Relaxed surfaces of Cu2Ag5I8 (P-42m)

Miller indices refer to the conventional cell with roughly a = 6.3 Å, c = 12.7 Å. A slab's termination, or an adsorbate's site, needn't be the most stable one. Unless it was free, the lattice is the bulk crystal's, which may come from another functional.

A (110) slab (15 Ag, 6 Cu and 24 I atoms), relaxed in r2SCAN with the first 15 atoms held:
45
Lattice="9.0648 0 0 0 12.4938 0 0 0 25.873" pbc="T T F"
Cu 0 0 11.732
I 2.408 4.736 11.732
I 6.657 4.736 11.732
Ag 0 6.247 11.732
Cu 4.532 6.247 11.732
I 2.203 11.124 11.732
I 6.861 11.124 11.732
I 0 1.369 13.936
I 4.532 7.758 13.857
Ag 2.266 2.989 13.999
Ag 6.799 2.989 13.999
Ag 2.266 9.505 13.999
Ag 6.799 9.505 13.999
I 4.532 1.369 14.061
I 0 7.758 14.141
I 2.101 4.72 7.072
I 6.964 4.72 7.072
I 2.297 11.241 7.087
I 6.767 11.241 7.087
Cu 4.532 12.008 7.831
Cu 0 5.794 7.978
Ag 4.532 5.5 8.145
Ag 2.306 9.664 9.334
Ag 6.758 9.664 9.334
Ag 2.266 3.074 9.365
Ag 6.799 3.074 9.365
I 0 7.869 9.4
I 4.532 1.416 9.532
I 0 1.415 9.56
I 4.532 7.848 9.677
I 2.175 4.84 16.176
I 6.89 4.84 16.176
Cu 0 6.308 16.321
I 2.329 11.087 16.308
I 6.735 11.087 16.308
Cu 4.532 12.484 16.28
Ag 4.532 6.61 16.437
Ag 2.466 8.701 17.639
Ag 6.599 8.701 17.639
Ag 2.067 2.514 17.669
Ag 6.997 2.514 17.669
I 4.532 1.452 18.415
I 0 7.64 18.499
I 0 1.301 18.892
I 4.532 7.536 19.054

A (102) slab (15 Ag, 6 Cu and 24 I atoms), relaxed in r2SCAN with the first 15 atoms held:
45
Lattice="6.4097 0 0 0 17.9007 0 0 0 25.8598" pbc="T T F"
I 4.763 10.855 11.674
Ag 0 13.101 11.746
I 4.908 15.54 11.809
Cu 0 17.67 11.843
I 4.908 1.9 11.876
Ag 0 4.339 11.939
I 4.763 6.585 12.011
I 1.647 8.496 13.973
Ag 3.205 10.806 13.983
I 1.502 17.649 13.973
Cu 3.205 6.425 14.079
Ag 3.205 15.375 14.079
Ag 3.205 2.044 14.176
I 1.647 4.353 14.186
I 1.502 13.101 14.186
I 4.814 15.403 7.087
I 4.88 2.325 7.154
I 4.969 6.439 7.245
I 4.624 11.117 7.449
Cu 6.028 4.337 8.141
Ag 5.585 17.746 8.159
Ag 5.836 8.855 8.296
Ag 3.314 15.376 9.371
Ag 3.353 1.931 9.469
I 1.652 13.101 9.509
I 1.658 4.322 9.593
Ag 3.392 6.698 9.551
Cu 3.213 11.032 9.559
I 1.536 17.671 9.734
I 1.702 8.913 9.832
I 4.805 6.262 16.128
I 4.97 10.865 16.238
I 4.97 15.212 16.304
I 4.875 2.007 16.437
Ag 0.246 8.421 16.394
Cu 0.041 13.01 16.363
Ag 0.122 17.597 16.505
Ag 2.486 10.695 17.483
Ag 2.481 15.407 17.55
Ag 2.557 6.249 17.702
Cu 2.815 2 17.842
I 1.401 13.064 18.543
I 1.563 3.935 18.765
I 1.763 17.768 18.768
I 1.506 8.529 18.884

A (111) slab (15 Ag, 6 Cu and 24 I atoms), relaxed in r2SCAN with the first 19 atoms held:
45
Lattice="9.0648 0 0 4.5324 13.2905 0 0 0 26.6781" pbc="T T F"
Ag 2.266 6.617 10.957
Ag 6.799 6.617 10.957
I 2.124 1.361 11.461
I 6.941 1.361 11.461
Ag 4.532 2.781 11.976
Cu 9.065 2.781 11.976
I 9.065 10.735 12.384
I 4.532 10.692 12.502
Ag 6.799 12.236 12.995
Ag 11.331 12.236 12.995
I 6.736 7.366 13.639
I 11.394 7.366 13.639
Cu 4.532 8.654 14.106
I 9.065 3.477 14.488
I 4.532 3.38 14.755
Ag 2.266 5.071 15.217
Ag 6.799 5.071 15.217
I 6.941 13.105 15.721
I 11.189 13.105 15.721
I 2.395 2.88 7.098
I 6.669 2.88 7.098
Cu 4.532 3.506 8.255
I 4.532 12.142 8.382
I 9.065 12.275 8.404
Ag 2.162 0.517 8.611
Ag 6.902 0.517 8.611
Ag 9.065 2.516 8.614
I 6.908 8.822 9.28
I 11.221 8.822 9.28
Cu 9.065 10.056 9.772
I 4.532 5.029 10.277
I 9.065 4.886 10.459
Ag 6.809 10.142 15.146
Ag 11.32 10.142 15.146
Cu 4.532 1.215 16.254
Ag 9.065 1.282 16.325
I 4.532 9.372 16.665
I 9.065 9.45 16.748
Cu 9.065 7.014 17.364
I 2.224 5.965 17.91
I 6.841 5.965 17.91
Ag 2.13 3.228 18.16
Ag 6.935 3.228 18.16
I 4.532 1.9 18.733
I 9.065 1.741 19.091
